Relaxed structures: amorphous SiO2/HfO2 with an oxide layer of 50% Al and 50% Tb

Each slab has the added oxide between SiO2 below and HfO2 above. Learned potentials melted, quenched and relaxed it. DFT then relaxed only its middle, for up to 12 steps.

A slab (Al4Hf24O108Si24Tb4), relaxed in r2SCAN:
164
Lattice="10.5 0 0 0 10.5 0 0 0 29" pbc="T T F"
O 0.8 4.905 5.283
O 2.121 7.28 5.267
O 0.813 2.128 5.628
O 10.127 7.461 5.638
O 3.674 9.359 5.572
O 4.831 1.484 5.677
O 3.021 3.514 5.744
Si 0.868 6.426 5.851
O 6.137 9.443 5.907
Si 1.425 3.586 6.032
O 0.05 10.174 6.041
Si 3.241 7.932 6.239
Si 4.831 10.38 6.151
Si 4.372 2.923 6.432
O 5.405 4.219 6.417
O 4.287 6.705 6.423
Si 9.913 8.779 6.592
O 6.742 6.724 6.66
Si 0.687 0.964 6.778
O 8.355 8.876 6.822
Si 6.857 8.357 6.904
Si 5.452 5.758 7.03
O 2.126 0.716 7.521
O 1.055 6.288 7.469
O 1.073 3.748 7.607
O 4.603 10.493 7.743
O 2.691 8.242 7.756
O 10.264 1.556 8.002
O 4.023 2.496 7.975
O 0.096 8.623 8.054
Si 3.498 0.993 8.373
Si 1.317 7.613 8.359
O 6.269 8.581 8.389
O 5.309 5.519 8.637
Si 0.381 2.865 8.761
O 9.642 3.497 9.685
O 1.514 2.531 9.898
O 1.721 7.344 9.873
O 3.549 0.69 9.953
Si 6.337 8.579 9.957
Si 5.295 5.854 10.216
O 7.872 8.284 10.302
O 5.948 10.056 10.387
O 5.245 7.482 10.531
O 4.002 5.107 10.844
O 6.658 5.397 10.928
Si 4.72 0.337 11.029
O 10.033 7.026 11.104
Si 9.159 3.398 11.277
Si 1.11 7.069 11.331
Si 1.423 2.312 11.519
O 5.316 1.727 11.618
O 7.854 2.476 11.552
Si 8.832 8.013 11.557
O 1.598 0.774 11.947
O 1.634 5.643 11.861
O 10.478 2.807 12.033
O 8.822 4.77 12.061
Si 3.039 4.88 12.124
O 9.537 9.346 12.099
O 2.646 3.247 12.254
O 1.615 8.294 12.316
O 4.184 10.033 12.307
Si 7.457 5.599 12.358
Si 6.739 1.761 12.527
Al 0.672 9.86 12.472
O 7.918 7.167 12.606
O 7.259 0.317 12.945
O 3.715 5.619 13.4
Tb 3.71 8.331 13.489
O 6.515 5.148 13.55
Tb 3.851 1.599 13.826
O 6.095 2.441 13.847
O 0.307 10.245 14.117
Al 5.145 5.642 14.501
O 2.93 9.943 14.604
Tb 8.466 10.177 14.58
O 5.304 7.406 14.785
O 1.896 1.712 15.013
Si 1.529 0.145 15.143
O 4.166 2.543 15.674
O 7.14 9 15.712
Tb 6.412 3.071 16.046
O 7.999 1.109 16.089
O 4.965 5.028 16.077
O 7.581 6.453 16.089
Si 6.451 7.607 16.053
O 1.097 3.808 16.326
O 8.49 3.922 16.267
Al 2.602 2.859 16.491
O 1.011 10.124 16.511
Al 10.019 3.243 16.744
O 5.66 7.418 17.478
Hf 8.296 5.556 17.72
O 10.028 1.77 17.774
O 10.04 6.763 17.845
O 2.744 1.613 17.861
O 6.054 1.862 17.892
O 3.007 4.138 17.928
O 2.801 6.717 17.947
Hf 8.025 0.439 17.994
O 6.456 4.543 18.11
Hf 4.572 5.59 18.105
O 9.925 4.295 18.243
O 9.644 9.692 18.194
O 6.306 9.849 18.211
O 2.909 9.628 18.276
Hf 1.055 0.231 18.41
Hf 1.147 5.598 18.379
Hf 4.547 0.377 18.526
O 7.906 6.988 19.199
O 8.076 1.72 19.54
Hf 9.723 8.137 19.511
Hf 6.316 8.243 19.531
Hf 2.829 2.915 19.61
Hf 6.355 3.081 19.581
Hf 2.868 8.076 19.581
Hf 9.792 2.852 19.669
O 4.649 6.97 19.711
O 1.078 1.747 19.845
O 1.079 6.985 19.824
O 4.515 1.739 19.927
O 4.589 4.285 19.943
O 1.219 4.3 20.01
O 1.01 9.456 20.01
O 8.111 4.179 20.078
O 8.045 9.369 20.108
O 4.605 9.512 20.082
O 2.834 3.077 21.697
O 6.331 3.078 21.699
O 9.833 3.073 21.701
O 2.833 8.325 21.713
O 6.332 8.326 21.713
O 9.832 8.322 21.712
O 9.834 0.346 21.905
O 2.834 0.351 21.9
O 6.336 0.351 21.902
O 2.833 5.603 21.898
O 6.338 5.603 21.903
O 9.835 5.601 21.898
Hf 1.084 4.488 22.183
Hf 4.584 4.491 22.183
Hf 8.086 4.489 22.186
Hf 1.085 9.736 22.196
Hf 4.584 9.738 22.196
Hf 8.083 9.736 22.198
Hf 2.835 1.827 23.282
Hf 6.334 1.827 23.284
Hf 9.835 1.822 23.285
Hf 2.834 7.07 23.292
Hf 6.336 7.072 23.294
Hf 9.836 7.069 23.292
O 1.085 0.679 23.715
O 4.585 0.68 23.713
O 8.084 0.677 23.718
O 1.087 3.117 23.654
O 4.58 3.119 23.654
O 8.08 3.115 23.656
O 1.083 5.923 23.714
O 4.584 5.924 23.712
O 8.089 5.922 23.716
O 1.084 8.364 23.668
O 4.583 8.364 23.668
O 8.079 8.363 23.67

A slab (Al4Hf24O108Si24Tb4), relaxed in r2SCAN:
164
Lattice="10.5 0 0 0 10.5 0 0 0 29" pbc="T T F"
O 8.537 1.519 5.382
O 7.627 9.33 5.418
O 7.318 6.586 5.484
O 9.685 7.836 5.614
O 0.241 3.421 5.725
O 8.149 4.062 5.657
O 1.026 5.926 5.888
Si 9.214 2.897 6.041
O 5.529 4.662 6.029
Si 8.112 7.9 6.048
Si 7.677 0.293 6.113
Si 7.079 5.138 6.219
O 2.837 4.144 6.276
O 6.146 0.677 6.546
Si 1.261 4.443 6.526
Si 0.442 7.311 6.467
O 1.574 8.473 6.733
Si 4.309 4.074 6.955
O 4.557 2.524 7.267
O 8.451 0.153 7.531
O 9.367 2.627 7.639
O 7.882 7.853 7.669
O 7.405 5.312 7.81
Si 5.653 1.527 7.866
O 10.353 6.924 7.918
O 3.285 7.091 8.03
O 0.984 4.418 8.146
Si 2.449 8.462 8.116
Si 8.473 1.536 8.399
O 4.376 4.827 8.389
O 7.002 2.208 8.469
O 3.362 9.729 8.464
Si 7.291 6.694 8.659
O 5.745 7.101 8.807
Si 4.351 6.326 8.965
O 5.149 0.783 9.181
O 1.459 8.402 9.386
Si 0.269 7.338 9.451
Si 0.748 4.45 9.738
Si 3.867 0.019 9.757
O 9.011 1.229 9.874
O 2.68 1.109 10.052
O 0.74 6.006 10.213
O 7.809 6.456 10.178
O 9.899 3.817 10.277
O 9.693 8.176 10.364
O 1.979 3.646 10.479
O 3.845 6.234 10.489
O 4.255 9.61 10.99
Si 2.221 2.193 11.113
Al 9.53 2.352 11.052
O 0.702 1.714 11.735
Si 7.435 6.404 11.747
Si 9.52 8.575 11.889
Si 4.274 6.124 12.025
O 5.878 6.437 12.083
O 3.277 2.185 12.336
O 7.897 8.121 12.297
O 9.656 10.159 12.253
O 6.741 0.129 12.52
O 8.202 5.287 12.536
O 8.776 2.424 12.617
O 1.842 9.998 12.568
O 4.039 4.675 12.671
Si 0.577 0.386 12.776
O 3.502 7.257 12.893
O 10.39 7.695 12.884
Tb 3.91 9.614 13.041
Si 7.004 9.25 13.329
Al 7.985 1.074 13.458
Si 3.573 3.336 13.495
O 5.733 8.51 13.925
O 0.353 0.719 14.339
O 2.25 3.524 14.345
Hf 8.562 4.173 14.272
O 4.788 2.763 14.379
Si 10.322 7.154 14.43
Al 2.796 7.064 14.512
O 7.932 9.963 14.497
O 1.204 6.305 14.582
O 7.81 2.163 14.808
O 9.037 6.287 14.775
O 2.702 8.759 14.944
O 6.834 4.478 15.206
O 3.677 5.991 15.522
O 10.439 8.408 15.47
Tb 5.914 6.429 15.633
Hf 1.339 10.048 15.652
Hf 6.13 2.576 15.792
O 9.851 4.048 15.769
O 5.752 0.568 15.941
Tb 1.674 4.621 16.044
O 7.244 8.024 16.046
Al 6.871 9.707 16.127
O 2.82 0.694 16.264
Tb 9.042 7.713 17.214
O 7.85 5.797 17.443
O 8.079 10.018 17.438
O 7.902 2.584 17.534
O 0.373 10.1 17.506
O 5.184 2.524 17.61
O 0.133 5.964 17.577
Hf 4.244 0.589 17.653
O 5.312 6.732 17.728
O 5.497 9.317 17.668
O 0.067 2.601 17.792
Hf 9.256 4.337 17.837
Hf 9.261 1.034 18.118
O 2.251 4.284 18.294
O 3.226 9.243 18.294
Si 4.328 7.921 18.414
O 3.054 6.925 18.787
O 2.631 1.125 18.972
Hf 1.458 2.735 19.223
Hf 6.54 2.715 19.21
Hf 6.703 6.044 19.166
Hf 1.367 6.086 19.194
O 7.811 7.87 19.193
Hf 1.462 9.793 19.22
Hf 6.835 9.648 19.264
O 7.914 4.314 19.418
O 5.376 0.809 19.587
O 7.928 0.935 19.573
O 0.47 7.987 19.56
O 0.127 0.867 19.727
O 0.104 4.405 19.729
O 5.428 4.42 19.704
O 5.261 8.053 19.778
O 6.559 2.666 21.336
O 6.557 6.17 21.338
O 6.557 9.677 21.334
O 1.312 2.661 21.357
O 1.31 6.165 21.36
O 1.311 9.668 21.358
O 4.03 2.668 21.54
O 9.284 2.663 21.544
O 4.028 6.169 21.536
O 9.285 6.166 21.547
O 4.028 9.669 21.538
O 9.284 9.665 21.542
Hf 5.147 0.919 21.819
Hf 10.402 0.914 21.839
Hf 5.146 4.419 21.82
Hf 10.399 4.414 21.841
Hf 5.145 7.921 21.817
Hf 10.4 7.917 21.841
Hf 2.566 2.665 22.939
Hf 7.807 2.664 22.925
Hf 2.567 6.167 22.939
Hf 7.808 6.167 22.926
Hf 2.567 9.667 22.939
Hf 7.808 9.668 22.923
O 1.271 0.918 23.316
O 6.515 0.923 23.295
O 1.27 4.416 23.316
O 6.514 4.421 23.293
O 1.271 7.918 23.316
O 6.515 7.926 23.288
O 3.716 0.916 23.356
O 8.957 0.913 23.358
O 3.714 4.418 23.354
O 8.954 4.414 23.357
O 3.715 7.917 23.355
O 8.955 7.917 23.359

A slab (Al4Hf24O108Si24Tb4), relaxed in r2SCAN:
164
Lattice="10.5 0 0 0 10.5 0 0 0 29" pbc="T T F"
O 0.289 7.352 5.391
O 8.168 8.371 5.39
O 5.524 9.154 5.521
O 7.539 0.433 5.55
O 8.546 5.795 5.599
O 2.95 8.216 5.596
O 7.878 3.098 5.925
Si 9.219 7.242 5.924
Si 7.068 9.426 5.992
O 3.415 0.221 6.252
O 9.895 1.526 6.319
O 10.325 4.081 6.296
Si 1.636 7.568 6.318
Si 4.06 9.236 6.251
Si 8.265 1.59 6.427
O 1.94 2.366 6.445
Si 8.732 4.411 6.418
Si 0.412 2.685 6.861
O 2.099 6.208 7.091
Si 2.875 1.327 7.296
O 9.375 7.399 7.542
O 1.203 8.597 7.508
O 7.112 9.356 7.624
O 4.313 8.902 7.802
O 4.19 2.051 7.942
O 7.849 1.303 8.006
O 8.316 4.594 7.962
Si 10.303 8.498 8.305
O 9.588 9.929 8.255
O 1.874 0.763 8.486
O 0.317 2.795 8.49
O 5.764 4.244 8.491
O 3.12 4.274 8.516
Si 2.657 5.803 8.565
Si 8.041 10.284 8.591
Si 4.426 3.384 8.844
O 3.954 6.67 9.021
Si 7.228 4.514 9.148
Si 4.199 8.248 9.27
Si 1.125 1.77 9.508
O 1.387 5.859 9.576
O 10.487 8.07 9.846
O 7.333 5.923 9.973
O 5.579 8.536 10.031
O 7.455 10.298 10.089
O 7.582 3.347 10.252
O 3.018 8.759 10.283
O 4.763 0.524 10.379
O 2.463 2.145 10.356
O 4.704 3.104 10.428
Si 0.529 6.744 10.622
O 0.123 1.27 10.692
Si 5.978 9.941 10.721
Si 3.925 1.78 10.943
O 9.719 5.982 11.212
Si 8.092 6.214 11.386
O 1.572 7.176 11.782
Si 2.67 8.382 11.836
Si 7.761 3.342 11.86
O 7.795 7.634 12.034
Si 0.013 1.891 12.206
O 9.217 2.826 12.264
O 7.552 4.926 12.346
O 6.038 9.928 12.29
O 1.287 2.832 12.536
O 3.787 1.792 12.577
O 4.022 7.852 12.601
O 2.07 9.609 12.677
O 6.69 2.553 12.799
O 10.416 0.8 13.41
Si 2.648 2.684 13.385
O 10.159 8.344 13.484
Al 8.346 8.46 13.489
O 3.334 4.171 13.617
Al 0.701 9.736 13.724
Tb 6.114 0.584 13.981
Tb 5.698 4.165 14.007
O 0.705 5.37 14.047
Si 4.277 7.648 14.194
Al 10.222 6.733 14.362
O 7.809 9.863 14.355
O 5.544 6.609 14.479
O 8.442 6.954 14.549
Al 2.319 5.305 14.627
O 2.243 1.982 14.785
O 2.988 6.917 14.798
O 4.624 9.057 14.996
O 5.039 2.432 15.216
O 0.859 9.866 15.504
O 7.144 4.601 15.566
Tb 0.131 1.63 15.813
Hf 7.003 6.656 15.895
O 0.204 6.973 16.013
O 9.65 3.543 16.195
O 2.513 4.377 16.173
Hf 3.45 2.55 16.468
O 6.757 8.512 16.77
O 3.464 0.408 17.045
Hf 0.874 8.509 16.951
Hf 4.821 9.468 16.998
Hf 8.112 4.168 17.337
Tb 0.669 5.025 17.345
O 9.229 0.809 17.492
O 1.585 2.064 17.498
O 8.9 5.999 17.493
O 2.112 6.905 17.536
O 6.136 0.348 17.632
O 6.237 5.818 17.583
Hf 7.921 9.77 18.023
O 9.693 8.614 18.056
O 4.356 2.716 18.264
O 4.488 8.239 18.519
O 7.354 2.832 18.636
O 1.94 9.27 18.64
O 9.821 3.708 18.724
Hf 2.348 0.763 18.889
Hf 5.763 1.703 19.174
Hf 5.904 6.835 19.226
Hf 9.342 1.899 19.253
Hf 9.153 6.984 19.273
Hf 2.642 7.399 19.303
O 7.478 8.267 19.323
O 0.609 6.287 19.556
O 7.689 0.515 19.712
O 4.152 0.487 19.779
O 0.513 0.802 19.756
O 7.61 5.75 19.812
O 4.086 6.015 19.762
O 2.34 1.826 21.393
O 5.837 1.823 21.392
O 9.34 1.821 21.392
O 2.333 7.074 21.387
O 5.84 7.072 21.389
O 9.342 7.071 21.389
O 2.338 4.548 21.583
O 5.84 4.546 21.583
O 9.339 4.543 21.579
O 2.34 9.8 21.584
O 5.839 9.796 21.581
O 9.339 9.796 21.58
Hf 0.59 0.416 21.875
Hf 4.09 0.417 21.875
Hf 7.59 0.414 21.874
Hf 0.588 5.665 21.871
Hf 4.089 5.664 21.871
Hf 7.591 5.663 21.872
Hf 2.339 3.08 22.976
Hf 5.839 3.078 22.974
Hf 9.339 3.079 22.974
Hf 2.338 8.328 22.972
Hf 5.839 8.329 22.971
Hf 9.339 8.328 22.972
O 0.589 1.788 23.347
O 4.09 1.789 23.348
O 7.589 1.787 23.343
O 0.589 7.037 23.345
O 4.085 7.038 23.339
O 7.591 7.037 23.341
O 0.587 4.23 23.401
O 4.088 4.23 23.401
O 7.591 4.229 23.402
O 0.588 9.479 23.401
O 4.09 9.479 23.401
O 7.588 9.478 23.4

A slab (Al4Hf24O108Si24Tb4), relaxed in r2SCAN:
164
Lattice="10.5 0 0 0 10.5 0 0 0 29" pbc="T T F"
O 8.62 4.161 5.249
O 5.714 4.137 5.441
O 0.747 5.16 5.407
O 2.702 7.331 5.534
O 5.277 7.773 5.72
O 3.892 2.138 5.868
Si 7.195 4.681 5.919
O 7.341 6.293 5.858
O 3.81 9.864 6.046
Si 10.064 4.243 6.068
Si 2.022 5.938 6.123
O 3.202 4.806 6.157
Si 4.367 3.67 6.291
Si 3.845 8.242 6.288
O 0.061 2.708 6.417
O 7.486 8.92 6.506
Si 6.628 7.547 6.574
O 9.301 0.423 6.687
Si 3.911 0.792 6.826
Si 8.727 9.537 7.338
O 9.757 8.275 7.42
Si 9.943 1.676 7.541
O 7.202 4.192 7.457
O 9.688 4.899 7.519
O 1.394 6.51 7.506
O 2.667 0.768 7.837
O 5.21 1.019 7.822
O 4.679 3.568 7.881
O 3.847 7.892 7.892
O 6.277 7.185 8.141
Si 0.535 7.675 8.226
Si 8.517 4.153 8.377
O 8.979 2.593 8.493
O 1.433 8.998 8.47
O 0.371 0.977 8.673
Si 5.148 2.332 8.809
O 8.257 10.079 8.788
Si 1.675 0.043 8.874
Si 4.896 7.31 8.999
O 6.516 2.622 9.619
O 0.018 7.074 9.636
O 8.274 4.951 9.721
O 4.265 5.963 9.777
O 4.009 2.195 9.958
O 5.138 8.328 10.194
Si 8.334 9.906 10.382
O 2.298 10.496 10.395
O 9.893 10.095 10.87
O 1.86 5.855 11.046
O 7.9 8.52 10.981
O 7.521 0.673 11.068
Si 7.083 2.216 11.089
Si 0.406 6.569 11.114
Si 3.466 5.723 11.187
Si 8.328 4.912 11.338
Si 4.128 2.643 11.488
O 8.155 3.277 11.652
O 3.756 4.177 11.714
O 9.816 5.522 11.706
Tb 6.203 7.641 11.918
Si 2.559 0.057 11.984
O 5.665 2.248 12.01
O 7.146 5.71 12.016
O 0.552 7.934 12.045
Si 10.441 9.437 12.225
O 3.276 1.526 12.349
O 3.947 6.755 12.354
O 1.137 10.413 12.739
O 3.557 9.539 12.791
O 9.356 9.409 13.434
O 6.603 9.227 13.482
Tb 5.243 0.569 13.622
O 7.541 1.033 13.872
Hf 3.052 7.662 14.029
Si 7.947 9.954 13.995
O 1.312 6.372 14.206
O 4.756 2.385 14.818
O 3.616 5.749 14.914
O 6.863 3.96 15.212
O 10.11 2.459 15.253
Al 1.988 5.167 15.328
O 8.796 6.527 15.284
O 4.398 8.316 15.275
O 1.677 8.65 15.328
Hf 0.071 7.219 15.632
O 8.134 9.79 15.615
Tb 8.083 2.232 15.653
O 2.481 3.553 15.659
Hf 4.807 4.32 15.773
Al 7.609 5.44 15.888
O 5.655 0.256 16.017
O 6 6.086 16.041
Al 4.412 1.514 16.312
Hf 1.185 2.118 16.289
O 2.884 0.685 16.36
O 0.85 5.658 16.624
Si 6.988 10.114 16.724
Hf 5.041 7.54 16.994
Hf 1.979 9.472 17.206
O 4.596 2.939 17.331
O 0.546 0.473 17.369
O 0.202 8.274 17.379
O 7.98 4.801 17.488
O 6.686 8.749 17.507
O 7.592 0.86 17.559
O 4.017 5.743 17.619
O 0.723 2.919 17.999
O 3.442 8.283 18.034
Tb 0.54 4.893 18.784
Hf 7.415 5.444 19.233
O 5.827 7.07 19.157
O 8.495 7.253 19.17
Hf 0.592 1.205 19.308
Hf 4.093 2.955 19.367
Hf 3.583 6.449 19.408
O 1.546 6.877 19.388
Hf 10.457 8.229 19.37
O 1.403 9.707 19.375
O 2.54 1.739 19.473
Al 7.087 8.361 19.465
Hf 7.457 1.062 19.633
O 5.73 1.927 19.595
O 9.249 1.869 19.638
O 2.619 4.592 19.741
O 5.563 4.604 19.834
O 6.219 9.829 19.844
O 9.158 4.741 19.895
O 9.104 9.725 19.854
O 0.444 3.098 21.456
O 3.943 3.103 21.454
O 7.451 3.098 21.456
O 0.448 8.347 21.464
O 7.455 8.346 21.465
O 3.946 8.351 21.462
O 3.947 5.629 21.649
O 0.443 0.375 21.659
O 3.945 0.377 21.654
O 7.448 0.373 21.658
O 0.446 5.625 21.657
O 7.448 5.626 21.654
Hf 2.197 4.515 21.938
Hf 5.696 4.516 21.937
Hf 9.197 4.513 21.942
Hf 2.194 9.763 21.947
Hf 5.695 9.764 21.946
Hf 9.197 9.761 21.95
Hf 7.445 1.85 23.042
Hf 0.444 1.852 23.044
Hf 3.944 1.853 23.038
Hf 0.447 7.098 23.049
Hf 3.948 7.099 23.044
Hf 7.45 7.097 23.047
O 2.194 3.148 23.413
O 5.693 3.146 23.408
O 9.195 3.146 23.418
O 2.196 8.395 23.42
O 5.698 8.395 23.418
O 9.2 8.393 23.427
O 2.195 0.707 23.469
O 5.693 0.706 23.467
O 9.194 0.705 23.472
O 2.2 5.952 23.466
O 5.697 5.953 23.465
O 9.196 5.951 23.47

A slab (Al4Hf24O108Si24Tb4), relaxed in r2SCAN:
164
Lattice="10.5 0 0 0 10.5 0 0 0 29" pbc="T T F"
O 6.755 5.609 5.4
O 3.919 6.022 5.39
O 9.316 6.219 5.407
O 10.026 8.776 5.406
O 8.464 3.611 5.574
O 1.366 6.71 5.572
O 8.96 0.891 5.789
Si 8.218 5.173 5.973
Si 10.4 7.28 5.974
O 2.693 2.35 6.087
O 5.055 3.831 6.141
Si 5.292 5.45 6.073
O 0.951 0.298 6.254
Si 9.948 10.167 6.256
Si 2.692 6.386 6.424
Si 8.991 2.382 6.493
O 4.995 1.237 6.781
Si 4.161 2.634 6.758
O 0.071 2.704 6.766
Si 1.38 1.749 6.852
O 3.12 7.67 7.318
O 5.401 6.365 7.44
O 5.299 9.043 7.392
O 2.547 5.173 7.517
O 8.339 5.241 7.592
O 10.437 7.407 7.605
O 8.08 2.36 7.847
O 9.418 9.768 7.755
Si 5.199 0.071 7.907
Si 4.609 7.704 7.975
O 3.86 3.095 8.281
O 1.715 1.569 8.416
O 6.625 0.3 8.615
Si 9.597 8.398 8.605
Si 3.162 4.442 8.845
O 3.906 0.121 8.886
O 8.208 7.57 8.874
Si 8.342 5.941 9.033
Si 7.636 1.448 9.176
Si 2.676 0.923 9.561
O 4.806 7.603 9.592
O 4.389 5.101 9.651
O 6.935 5.647 9.824
O 9.599 5.561 9.942
O 8.702 0.557 10.029
O 1.99 4.501 9.954
O 10.197 8.869 10.008
O 6.985 2.507 10.227
Si 5.463 6.136 10.206
O 3.168 2.114 10.506
O 2.078 10.287 10.592
Si 9.271 9.854 10.974
Si 1.985 4.916 11.537
Si 9.551 5.284 11.575
O 8.666 3.954 11.669
O 5.245 6.492 11.737
Si 7.405 2.969 11.75
Tb 3.568 8.196 11.784
O 8.273 8.893 11.774
O 2.367 6.434 11.92
O 10.289 0.015 12.025
Si 3.124 2.256 12.119
O 0.489 4.728 12.079
Si 1.379 10.443 12.13
O 9.283 6.646 12.349
O 2.842 3.837 12.423
O 6.314 3.899 12.543
O 1.831 1.407 12.643
O 7.718 1.658 12.624
O 4.449 1.647 12.717
O 1.93 9.144 12.886
Si 8.483 7.971 13.197
Al 5.609 6.645 13.45
O 7.197 7.131 13.662
O 4.383 7.856 13.747
O 7.896 9.464 14.115
Si 6.461 4.04 14.186
Hf 7.262 0.807 14.343
Tb 1.231 6.979 14.283
O 9.722 8.033 14.352
Al 4.542 1.673 14.47
O 5.423 5.258 14.554
O 7.933 4.325 14.675
O 5.37 0.174 14.765
O 6.026 2.594 14.771
O 3.107 2.345 15.032
O 10.386 2.626 15.02
Hf 1.654 3.611 15.126
O 0.165 5.207 15.101
O 2.723 5.327 15.078
Al 9.396 4.087 15.503
O 8.541 0.921 15.796
O 2.299 8.051 15.825
Tb 4.531 8.914 15.775
Hf 9.012 9.288 15.898
O 0.271 10.257 15.975
Hf 4.167 5.433 16.425
Hf 10.288 1.575 16.844
O 7.081 9.436 16.868
O 5.178 3.896 17.017
O 3.38 10.165 17.048
O 1.414 3.178 17.07
O 4.939 7.136 17.098
O 9.315 3.505 17.195
O 10.032 8.102 17.287
Hf 1.554 9.103 17.356
O 1.177 0.505 18.205
O 3.11 5.324 18.181
O 8.969 0.644 18.325
Hf 7.045 10.293 18.622
O 2.726 8.283 18.82
Hf 5.312 3.554 18.908
Hf 1.848 3.891 18.873
O 8.412 5.875 18.883
O 7.26 3.273 19.034
Tb 3.564 0.428 19.078
O 5.648 1.343 19.108
O 3.363 2.64 19.145
Hf 9 4.05 19.116
Hf 4.407 7.303 19.092
Hf 9.364 7.564 19.15
Al 10.33 0.39 19.441
O 5.386 9.069 19.439
O 8.021 8.872 19.539
O 0.242 2.28 19.619
O 0.468 5.268 19.567
O 5.431 5.526 19.614
O 0.273 9.133 19.657
O 4.357 0.297 21.245
O 9.608 0.302 21.242
O 4.361 3.798 21.245
O 9.611 3.803 21.244
O 4.363 7.303 21.248
O 9.614 7.295 21.245
O 1.632 0.297 21.438
O 6.882 0.298 21.441
O 1.636 3.798 21.44
O 6.886 3.799 21.439
O 1.641 7.297 21.439
O 6.888 7.296 21.441
Hf 0.518 2.048 21.726
Hf 5.768 2.048 21.729
Hf 0.52 5.548 21.729
Hf 5.772 5.547 21.729
Hf 0.521 9.046 21.725
Hf 5.769 9.046 21.73
Hf 3.103 0.296 22.827
Hf 8.353 0.298 22.826
Hf 3.104 3.795 22.829
Hf 8.355 3.798 22.828
Hf 3.107 7.296 22.83
Hf 8.357 7.296 22.829
O 4.395 2.047 23.197
O 9.645 2.05 23.195
O 4.398 5.545 23.198
O 9.649 5.547 23.201
O 4.398 9.048 23.203
O 9.647 9.049 23.193
O 1.954 2.045 23.255
O 7.205 2.049 23.256
O 1.957 5.547 23.259
O 7.208 5.547 23.258
O 1.956 9.045 23.254
O 7.207 9.046 23.255

A slab (Al4Hf24O108Si24Tb4), relaxed in r2SCAN:
164
Lattice="10.5 0 0 0 10.5 0 0 0 29" pbc="T T F"
O 10.116 6.56 5.347
O 10.09 9.16 5.278
O 9.346 1.275 5.362
O 9.196 4.045 5.493
O 2.081 8.043 5.587
Si 0.441 7.893 5.859
O 7.469 5.895 6.028
Si 9.087 5.543 6.138
O 7.614 9.796 6.15
Si 9.2 10.285 6.053
O 4.703 9.292 6.177
O 5.853 1.203 6.344
Si 9.341 2.633 6.282
O 4.55 5.86 6.334
Si 3.198 8.731 6.659
Si 6.062 10.117 6.689
O 5.995 3.833 6.805
Si 6.083 5.442 6.801
O 0.166 2.857 7.184
Si 6.465 2.39 7.287
O 8.076 2.392 7.262
O 2.293 9.936 7.253
Si 3.392 6.002 7.535
O 0.282 7.858 7.5
O 10.027 10.475 7.459
O 1.754 5.787 7.602
O 9.614 5.577 7.715
O 3.493 7.612 7.812
O 6.267 6.156 8.244
Si 1.002 10.329 8.153
Si 0.398 6.431 8.311
O 6.15 9.936 8.305
O 3.85 4.76 8.505
O 1.461 1.271 8.734
Si 0.568 2.601 8.726
O 6.029 2.026 8.804
O 1.614 3.727 9.324
Si 6.448 0.554 9.481
O 0.757 9.597 9.626
Si 6.703 6.278 9.719
Si 3.144 3.981 9.815
O 9.884 2.646 9.874
O 0.212 6.375 9.905
O 8.158 6.983 9.982
O 7.861 0.21 10.143
O 6.672 4.723 10.138
O 3.7 2.533 10.354
O 5.343 0.419 10.633
O 5.67 7.09 10.663
Si 9.393 6.353 10.881
O 2.927 10.326 10.883
Si 1.321 10.302 11.004
Si 3.967 1.077 11.077
O 3.294 5.031 11.087
O 1.075 1.39 11.288
Si 10.365 2.439 11.434
O 8.851 4.917 11.435
Si 7.287 4.431 11.588
Tb 8.524 9.488 11.804
O 6.995 2.94 11.946
O 9.547 7.351 12.118
O 0.437 3.717 12.256
Si 5.939 6.938 12.257
O 1.873 6.99 12.323
O 0.527 9.664 12.271
Si 3.03 5.932 12.412
O 9.353 1.623 12.461
O 6.548 5.478 12.614
O 4.101 1.214 12.695
O 6.833 8.127 12.8
O 4.376 6.952 12.873
Al 7.64 1.808 13.015
O 7.228 0.166 13.133
Tb 0.463 7.821 13.707
O 2.001 2.159 13.818
O 2.886 5.037 13.778
Si 3.232 1.148 14.022
Hf 1.166 3.906 14.064
Tb 0.072 0.655 14.327
O 9.347 9.344 14.272
Al 4.328 7.782 14.527
O 7.626 2.431 14.613
O 2.261 10.385 14.558
Tb 6.986 9.273 14.751
O 4.702 9.428 14.847
O 0.493 5.736 14.953
O 10.315 2.804 15.142
O 5.721 7.019 15.222
O 4.159 1.536 15.294
O 2.785 7.664 15.365
O 7.982 5.022 15.631
Si 7.381 3.47 15.769
O 5.799 3.883 15.926
Al 9.591 5.713 16.099
O 2.278 3.833 16.157
Hf 2.395 5.876 16.245
Al 5.976 5.684 16.276
Hf 3.177 9.918 16.39
O 9.643 7.376 16.564
O 10.053 0.529 16.704
Hf 4.004 2.919 16.732
O 7.63 9.428 16.897
Hf 9.864 2.513 17.045
O 4.243 5.361 17.085
O 7.935 2.833 17.153
O 10.153 4.562 17.299
O 1.471 9.449 17.38
O 2.87 1.175 17.481
O 4.85 9.892 17.543
Hf 9.53 9.096 17.55
O 6.701 6.362 17.716
O 1.599 6.177 17.921
Hf 6.344 8.612 18.295
O 4.886 2.515 18.439
O 0.689 2.506 18.631
Hf 1.249 0.46 18.854
Hf 0.988 4.581 18.978
O 4.745 7.595 18.962
O 8.258 7.941 18.975
Hf 4.62 0.69 19.17
Hf 4.626 5.717 19.182
Hf 8.058 6 19.279
O 10.103 9.959 19.331
O 2.913 4.661 19.657
O 6.39 4.935 19.74
O 9.704 4.955 19.736
O 6.234 10.048 19.671
O 2.899 10.301 19.725
O 1.082 0.834 21.345
O 4.594 0.828 21.349
O 8.094 0.833 21.346
O 1.077 6.081 21.342
O 4.593 6.078 21.343
O 8.081 6.084 21.345
O 1.083 3.558 21.535
O 4.585 3.552 21.533
O 8.083 3.557 21.537
O 1.088 8.808 21.531
O 4.59 8.805 21.537
O 8.089 8.806 21.542
Hf 2.834 4.671 21.823
Hf 6.334 4.675 21.828
Hf 9.832 4.676 21.826
Hf 2.839 9.924 21.828
Hf 6.341 9.924 21.831
Hf 9.838 9.928 21.828
Hf 1.083 2.091 22.927
Hf 4.586 2.09 22.928
Hf 8.086 2.09 22.928
Hf 1.085 7.341 22.922
Hf 4.588 7.338 22.925
Hf 8.087 7.338 22.929
O 2.836 0.799 23.295
O 6.342 0.8 23.3
O 9.839 0.8 23.302
O 2.835 6.048 23.287
O 6.336 6.048 23.301
O 9.832 6.05 23.297
O 2.835 3.24 23.353
O 6.332 3.241 23.357
O 9.833 3.242 23.355
O 2.836 8.488 23.353
O 6.336 8.49 23.358
O 9.841 8.491 23.355
